Relaxed structures: Pm-3m TbMg(100) on F-43m BeS(110)

6 cells of TbMg(100) on 5 of BeS(110), with [012] along [1-11]; the film is strained by +1.5% and −4.3% in the plane and +2.1% along its normal. The learned potential PET-MAD placed the film on the substrate, for up to three pairs of terminations. DFT then relaxed up to 6 Å on each side of the interface, with the rest of the substrate held and the rest of the film rigid, and the same atoms of each slab alone.

The interface (55 Be, 24 Mg, 55 S and 24 Tb atoms), relaxed in r2SCAN+rVV10:
158
Lattice="-6.8798 4.8647 0 -3.4399 -9.7294 0 0 0 48" pbc="T T F"
S -5.162 -6.14 7.459
S -8.602 -1.275 7.459
S -5.162 -1.275 7.459
S -1.722 -1.275 7.459
S -5.162 3.59 7.459
Be -6.882 -5.204 7.95
Be -3.442 -5.204 7.95
Be -6.882 -0.339 7.95
Be -3.442 -0.339 7.95
Be -6.882 4.526 7.95
Be -5.158 -7.295 9.209
Be -8.598 -2.43 9.209
Be -5.158 -2.43 9.209
Be -1.718 -2.43 9.209
Be -5.158 2.434 9.209
S -3.438 -8.509 9.267
S -6.878 -3.645 9.267
S -3.438 -3.645 9.267
S -6.878 1.22 9.267
S -3.438 1.22 9.267
S -5.159 -6.088 10.965
Be -6.879 -4.868 10.995
Be -3.439 -4.868 10.995
S -8.599 -1.223 10.965
S -5.159 -1.223 10.965
S -1.72 -1.223 10.965
Be -6.879 -0.004 10.995
Be -3.439 -0.004 10.995
S -5.159 3.641 10.965
Be -6.879 4.861 10.995
S -3.44 -8.513 12.688
Be -5.16 -7.297 12.688
S -6.88 -3.648 12.688
S -3.44 -3.649 12.688
Be -8.6 -2.432 12.688
Be -5.16 -2.432 12.688
Be -1.72 -2.432 12.688
S -6.88 1.216 12.688
S -3.44 1.216 12.688
Be -5.16 2.432 12.688
S -5.16 -6.081 14.408
Be -6.88 -4.865 14.408
Be -3.44 -4.865 14.408
S -8.6 -1.216 14.408
S -5.16 -1.216 14.408
S -1.72 -1.216 14.408
Be -6.88 0 14.408
Be -3.44 0 14.408
Be 0 0 14.408
S -5.16 3.648 14.408
S -3.44 -8.513 16.128
Be -5.16 -7.297 16.128
S -6.88 -3.648 16.128
S -3.44 -3.649 16.128
Be -8.6 -2.432 16.128
Be -5.16 -2.432 16.128
Be -1.72 -2.432 16.128
S -6.88 1.216 16.128
S -3.44 1.216 16.128
Be -5.16 2.432 16.128
S -5.16 -6.081 17.848
Be -6.88 -4.865 17.848
Be -3.44 -4.865 17.848
S -8.6 -1.216 17.848
S -5.16 -1.216 17.848
S -1.72 -1.216 17.848
Be -6.88 0 17.848
Be -3.44 0 17.848
Be 0 0 17.848
S -5.16 3.649 17.848
S -3.44 -8.513 19.568
Be -5.16 -7.297 19.568
S -6.88 -3.648 19.568
S -3.44 -3.649 19.568
Be -8.6 -2.432 19.568
Be -5.16 -2.432 19.568
Be -1.72 -2.432 19.568
S -6.88 1.216 19.568
S -3.44 1.216 19.568
Be -5.16 2.432 19.568
Be -6.871 -0.016 21.232
Be -3.436 -9.716 21.306
S -5.168 -6.096 21.3
Be -6.883 -4.87 21.289
Be -3.454 -4.881 21.282
S -8.601 -1.222 21.287
S -5.15 -1.212 21.282
S -1.72 -1.199 21.252
Be -3.436 0.024 21.322
S -5.16 3.648 21.293
Be -1.737 -2.469 22.903
S -6.855 1.238 22.928
S -3.442 -8.506 23.048
S -6.89 -3.671 23.007
S -3.459 -3.634 22.986
Be -8.599 -2.467 23
Be -5.207 -2.456 22.977
Be -5.116 2.46 23.029
Be -5.14 -7.277 23.054
S -3.438 1.21 23.123
Be -6.877 -0.378 24.089
S -1.714 -1.277 24.547
Be -3.326 -4.772 24.702
S -8.596 -1.195 24.725
S -8.569 -6.062 24.75
S -5.105 -6.031 24.787
Be -6.882 -4.854 24.76
S -5.234 -1.312 24.772
Be -3.453 -0.178 24.812
Be -0.105 0.021 24.782
Tb -3.33 2.15 26.569
Tb -5.223 -3.432 26.754
Tb -6.929 -0.055 26.928
Tb -3.292 -6.525 27.003
Tb -1.691 -1.381 27.144
Tb -8.618 -4.712 27.184
Mg -2.585 -3.979 28.823
Mg -4.318 -0.58 28.777
Mg -5.941 2.423 28.849
Mg -7.626 -2.312 28.936
Mg -4.413 -8.696 29.004
Mg -5.951 -5.625 28.974
Tb -5.095 -3.088 30.722
Tb -3.361 -6.357 30.817
Tb -8.614 -4.75 30.792
Tb -1.702 -1.516 30.787
Tb -6.906 0.133 30.79
Tb -3.455 1.718 30.845
Mg -4.282 -8.797 32.706
Mg -6.002 -5.554 32.706
Mg -2.562 -3.933 32.706
Mg -7.722 -2.311 32.706
Mg -4.282 -0.689 32.706
Mg -6.002 2.554 32.706
Tb -3.422 -6.365 34.64
Tb -8.582 -4.743 34.64
Tb -5.142 -3.122 34.64
Tb -1.702 -1.5 34.64
Tb -6.862 0.121 34.64
Tb -3.422 1.743 34.64
Mg -4.279 -8.798 36.563
Mg -5.999 -5.555 36.563
Mg -2.559 -3.933 36.563
Mg -7.719 -2.312 36.563
Mg -4.279 -0.69 36.563
Mg -5.999 2.553 36.563
Tb -3.421 -6.367 38.517
Tb -8.58 -4.745 38.517
Tb -5.14 -3.124 38.517
Tb -1.7 -1.502 38.517
Tb -6.86 0.119 38.517
Tb -3.421 1.741 38.517
Mg -4.278 -8.798 40.511
Mg -5.998 -5.555 40.511
Mg -2.558 -3.934 40.511
Mg -7.718 -2.312 40.511
Mg -4.278 -0.691 40.511
Mg -5.998 2.553 40.511

The strained slab of Pm-3m TbMg(100) alone (24 Mg and 24 Tb atoms), relaxed in r2SCAN+rVV10:
48
Lattice="-6.8798 4.8647 0 -3.4399 -9.7294 0 0 0 26.88" pbc="T T F"
Tb -3.423 -6.363 6.769
Tb -8.583 -4.742 6.769
Tb -5.143 -3.12 6.769
Tb -1.703 -1.499 6.769
Tb -6.863 0.123 6.769
Tb -3.423 1.745 6.769
Mg -4.283 -8.796 8.597
Mg -6.003 -5.553 8.597
Mg -2.563 -3.931 8.597
Mg -7.723 -2.31 8.597
Mg -4.283 -0.688 8.597
Mg -6.003 2.555 8.597
Tb -3.423 -6.363 10.479
Tb -8.583 -4.742 10.479
Tb -5.143 -3.12 10.479
Tb -1.703 -1.499 10.479
Tb -6.863 0.123 10.479
Tb -3.423 1.744 10.479
Mg -4.284 -8.796 12.419
Mg -6.003 -5.553 12.419
Mg -2.563 -3.931 12.419
Mg -7.723 -2.309 12.419
Mg -4.284 -0.688 12.419
Mg -6.003 2.555 12.419
Tb -3.424 -6.363 14.353
Tb -8.583 -4.742 14.353
Tb -5.143 -3.12 14.353
Tb -1.704 -1.499 14.353
Tb -6.863 0.123 14.353
Tb -3.424 1.745 14.353
Mg -4.28 -8.796 16.276
Mg -6 -5.553 16.276
Mg -2.56 -3.932 16.276
Mg -7.72 -2.31 16.276
Mg -4.28 -0.689 16.276
Mg -6 2.555 16.276
Tb -3.422 -6.366 18.231
Tb -8.582 -4.744 18.231
Tb -5.142 -3.122 18.231
Tb -1.702 -1.501 18.231
Tb -6.862 0.121 18.231
Tb -3.422 1.742 18.231
Mg -4.279 -8.797 20.225
Mg -5.999 -5.554 20.225
Mg -2.559 -3.932 20.225
Mg -7.719 -2.311 20.225
Mg -4.279 -0.689 20.225
Mg -5.999 2.554 20.225

The interface (55 Be, 24 Mg, 55 S and 24 Tb atoms), relaxed in r2SCAN+rVV10:
158
Lattice="-6.8798 4.8647 0 -3.4399 -9.7294 0 0 0 48" pbc="T T F"
S -5.162 -6.14 7.431
S -8.602 -1.275 7.431
S -5.162 -1.275 7.431
S -1.722 -1.275 7.431
S -5.162 3.59 7.431
Be -6.882 -5.204 7.922
Be -3.442 -5.204 7.922
Be -6.882 -0.339 7.922
Be -3.442 -0.339 7.922
Be -6.882 4.526 7.922
S -3.438 -8.509 9.239
Be -5.158 -7.295 9.181
S -6.878 -3.645 9.239
S -3.438 -3.645 9.239
Be -8.598 -2.43 9.181
Be -5.158 -2.43 9.181
Be -1.718 -2.43 9.181
S -6.878 1.22 9.239
S -3.438 1.22 9.239
Be -5.158 2.434 9.181
S -5.159 -6.088 10.937
S -8.599 -1.223 10.937
S -5.159 -1.223 10.937
S -1.72 -1.223 10.937
S -5.159 3.641 10.937
Be -6.879 -4.868 10.968
Be -3.439 -4.868 10.968
Be -6.879 -0.004 10.968
Be -3.439 -0.004 10.968
Be -6.879 4.861 10.968
S -3.44 -8.513 12.661
Be -5.16 -7.297 12.661
S -6.88 -3.648 12.661
S -3.44 -3.649 12.661
Be -8.6 -2.432 12.661
Be -5.16 -2.432 12.661
Be -1.72 -2.432 12.661
S -6.88 1.216 12.661
S -3.44 1.216 12.661
Be -5.16 2.432 12.661
S -5.16 -6.081 14.381
Be -6.88 -4.865 14.381
Be -3.44 -4.865 14.381
S -8.6 -1.216 14.381
S -5.16 -1.216 14.381
S -1.72 -1.216 14.381
Be -6.88 0 14.381
Be -3.44 0 14.381
Be 0 0 14.381
S -5.16 3.648 14.381
S -3.44 -8.513 16.101
Be -5.16 -7.297 16.101
S -6.88 -3.648 16.101
S -3.44 -3.649 16.101
Be -8.6 -2.432 16.101
Be -5.16 -2.432 16.101
Be -1.72 -2.432 16.101
S -6.88 1.216 16.101
S -3.44 1.216 16.101
Be -5.16 2.432 16.101
S -5.16 -6.081 17.82
Be -6.88 -4.865 17.82
Be -3.44 -4.865 17.82
S -8.6 -1.216 17.82
S -5.16 -1.216 17.82
S -1.72 -1.216 17.82
Be -6.88 0 17.82
Be -3.44 0 17.82
Be 0 0 17.82
S -5.16 3.649 17.82
S -3.44 -8.513 19.541
Be -5.16 -7.297 19.541
S -6.88 -3.648 19.541
S -3.44 -3.649 19.541
Be -8.6 -2.432 19.541
Be -5.16 -2.432 19.541
Be -1.72 -2.432 19.541
S -6.88 1.216 19.541
S -3.44 1.216 19.541
Be -5.16 2.432 19.541
S -8.59 -6.064 21.234
Be -6.881 -0.023 21.235
Be -3.432 -0.007 21.236
Be -3.436 -9.717 21.28
S -5.154 -6.074 21.26
Be -6.87 -4.852 21.271
Be -3.437 -4.863 21.276
S -8.602 -1.23 21.267
S -5.153 -1.226 21.267
S -1.716 -1.213 21.251
S -6.875 1.246 22.916
S -3.414 1.234 22.948
Be -5.155 2.424 22.915
S -3.442 -8.513 23.038
Be -5.131 -7.283 22.974
S -3.442 -3.664 23.022
S -6.863 -3.642 23.021
Be -8.587 -2.438 23.009
Be -5.141 -2.436 23.006
Be -1.738 -2.446 22.955
Be -3.382 -0.205 24.38
Be -6.85 -0.066 24.444
Be -6.925 -4.971 24.63
S -5.175 3.622 24.576
S -5.136 -6.114 24.742
Be -3.428 -4.926 24.73
S -1.732 -1.331 24.706
S -8.55 -1.187 24.702
S -5.153 -1.165 24.733
Be -6.899 4.751 24.697
Mg -4.293 -7.915 26.651
Mg -2.139 -3.128 26.68
Mg -7.124 -1.626 26.774
Mg -5.524 -4.641 26.921
Mg -5.657 3.13 26.913
Mg -4.205 0.273 27.025
Tb -8.238 -3.948 28.82
Tb -1.377 -0.578 28.834
Tb -3.029 -5.488 28.932
Tb -6.528 -7.168 29.047
Tb -4.803 -2.325 29.047
Tb -6.58 0.914 29.053
Mg -3.891 -7.972 30.838
Mg -5.699 3.428 30.842
Mg -5.662 -4.718 30.852
Mg -2.221 -3.048 30.874
Mg -7.398 -1.544 30.884
Mg -3.929 0.119 30.869
Tb -6.517 -7.155 32.728
Tb -3.077 -5.533 32.728
Tb -8.237 -3.912 32.728
Tb -4.797 -2.29 32.728
Tb -1.357 -0.668 32.728
Tb -6.517 0.953 32.728
Mg -3.937 -7.965 34.663
Mg -5.657 -4.722 34.663
Mg -2.217 -3.101 34.663
Mg -7.377 -1.479 34.663
Mg -3.937 0.142 34.663
Mg -5.657 3.385 34.663
Tb -6.517 -7.155 36.602
Tb -3.077 -5.533 36.602
Tb -8.237 -3.912 36.602
Tb -4.797 -2.29 36.602
Tb -1.357 -0.669 36.602
Tb -6.517 0.953 36.602
Mg -3.934 -7.965 38.542
Mg -5.654 -4.722 38.542
Mg -2.214 -3.1 38.542
Mg -7.374 -1.479 38.542
Mg -3.934 0.143 38.542
Mg -5.654 3.386 38.542
Tb -6.515 -7.157 40.426
Tb -3.075 -5.535 40.426
Tb -8.235 -3.913 40.426
Tb -4.795 -2.292 40.426
Tb -1.355 -0.67 40.426
Tb -6.515 0.951 40.426

The strained slab of Pm-3m TbMg(100) alone (24 Mg and 24 Tb atoms), relaxed in r2SCAN+rVV10:
48
Lattice="-6.8798 4.8647 0 -3.4399 -9.7294 0 0 0 26.88" pbc="T T F"
Mg -3.88 -7.901 6.641
Mg -5.6 -4.657 6.641
Mg -2.16 -3.036 6.641
Mg -7.32 -1.414 6.641
Mg -3.88 0.207 6.641
Mg -5.6 3.45 6.641
Tb -6.46 -7.09 8.692
Tb -3.02 -5.468 8.692
Tb -8.18 -3.846 8.692
Tb -4.74 -2.225 8.692
Tb -1.3 -0.603 8.692
Tb -6.46 1.018 8.692
Mg -3.881 -7.9 10.619
Mg -5.601 -4.657 10.619
Mg -2.161 -3.036 10.619
Mg -7.321 -1.414 10.619
Mg -3.881 0.208 10.619
Mg -5.601 3.451 10.619
Tb -6.462 -7.089 12.527
Tb -3.022 -5.468 12.527
Tb -8.181 -3.846 12.527
Tb -4.742 -2.224 12.527
Tb -1.302 -0.603 12.527
Tb -6.462 1.019 12.527
Mg -3.882 -7.9 14.461
Mg -5.602 -4.657 14.461
Mg -2.162 -3.035 14.461
Mg -7.322 -1.414 14.461
Mg -3.882 0.208 14.461
Mg -5.602 3.451 14.461
Tb -6.462 -7.089 16.4
Tb -3.022 -5.468 16.4
Tb -8.182 -3.846 16.4
Tb -4.742 -2.225 16.4
Tb -1.302 -0.603 16.4
Tb -6.462 1.018 16.4
Mg -3.879 -7.9 18.34
Mg -5.599 -4.656 18.34
Mg -2.159 -3.035 18.34
Mg -7.319 -1.413 18.34
Mg -3.879 0.208 18.34
Mg -5.599 3.451 18.34
Tb -6.46 -7.091 20.224
Tb -3.02 -5.47 20.224
Tb -8.18 -3.848 20.224
Tb -4.74 -2.226 20.224
Tb -1.3 -0.605 20.224
Tb -6.46 1.017 20.224
